Relaxed structures from a DFT study of the C54 TiSi2(001) / 6.8 F atoms per nm² / C54 TiSi2(001) junction

They can include metastable forms and reference structures, such as a clean host or a free molecule. Learned potentials proposed many of the starting structures, and made any amorphous part.

One of the parted halves (F2Si31Ti16), relaxed in r2SCAN with the first 18 atoms held:
49
Lattice="8.2279 0 0 -4.114 7.1682 0 0 0 36" pbc="T T F"
Ti 2.057 1.195 6.5
Si 4.834 1.195 6.5
Si 7.508 1.195 6.5
Ti -2.057 3.584 6.5
Si 0.72 3.584 6.5
Si 3.394 3.584 6.5
Si -3.394 5.973 6.5
Si -0.72 5.973 6.5
Ti 2.057 5.973 6.5
Ti 0 0 8.63
Si 2.777 0 8.63
Si 5.451 0 8.63
Si -1.337 2.389 8.63
Si 1.337 2.389 8.63
Ti 4.114 2.389 8.63
Ti 0 4.779 8.63
Si 2.777 4.779 8.63
Si 5.451 4.779 8.63
Si 0.738 1.184 10.769
Si 3.389 1.19 10.788
Ti 6.178 1.193 10.771
Si -0.725 3.59 10.765
Ti 2.058 3.581 10.785
Si 4.84 3.588 10.759
Ti -2.055 5.973 10.76
Si 0.729 5.982 10.782
Si 3.385 5.974 10.777
Si 6.904 0.006 12.914
Ti 0.013 2.398 12.877
Si 5.458 2.429 12.873
Si -1.341 4.762 12.887
Si 1.311 4.786 12.928
Ti 4.104 4.764 12.9
Si -2.76 7.157 12.909
Ti -0.007 7.158 12.94
Si 2.788 2.386 12.951
Si -0.654 1.156 14.997
Si 5.028 1.251 14.982
Si 0.698 3.645 15.026
Si -3.388 5.994 14.971
Ti 2.104 1.145 15.086
Si 3.304 3.599 15.09
Ti 6.173 3.556 15.125
Si -0.792 5.867 15.101
Ti 2.031 6.014 15.102
Si 4.185 0.063 16.827
F 5.927 3.364 17.148
Ti 4.19 2.538 17.162
F 3.05 3.039 18.437

One of the parted halves (F2Si31Ti15), relaxed in r2SCAN with the first 18 atoms held:
48
Lattice="8.2279 0 0 -4.114 7.1682 0 0 0 36" pbc="T T F"
Si -1.324 2.329 25.539
Si 1.35 2.329 25.539
Ti 4.127 2.329 25.539
Ti 0.013 4.719 25.539
Si 2.79 4.719 25.539
Si 5.464 4.719 25.539
Si -1.324 7.108 25.539
Si 1.35 7.108 25.539
Ti 4.127 7.108 25.539
Ti 2.07 1.135 27.67
Si 4.847 1.135 27.67
Si 7.521 1.135 27.67
Si 0.733 3.524 27.67
Si 3.407 3.524 27.67
Ti 6.184 3.524 27.67
Si -3.381 5.913 27.67
Si -0.707 5.913 27.67
Ti 2.07 5.913 27.67
F 2.548 0.782 17.136
F 1.589 6.263 17.137
Si 0.229 2.912 18.2
Si 3.909 4.138 18.198
Ti 2.095 1.003 18.851
Ti 2.043 6.044 18.851
Si 7.453 1.053 19.138
Ti 6.183 3.524 19.117
Si -3.314 5.994 19.14
Si 4.868 1.369 19.228
Si -0.73 5.677 19.228
Si 2.069 3.523 19.496
Ti 0.048 2.364 21.195
Ti 4.09 4.684 21.196
Ti 0.012 7.108 21.198
Si 2.839 2.208 21.308
Si 5.488 2.365 21.289
Si -1.35 4.683 21.288
Si 1.299 4.838 21.307
Si -2.769 7.104 21.26
Si 2.793 7.113 21.259
Si 0.735 1.137 23.372
Si 3.404 1.099 23.416
Ti 6.187 1.14 23.399
Si -0.699 3.512 23.394
Ti 2.07 3.524 23.398
Si 4.838 3.536 23.395
Ti -2.048 5.908 23.399
Si 0.735 5.949 23.416
Si 3.403 5.911 23.372
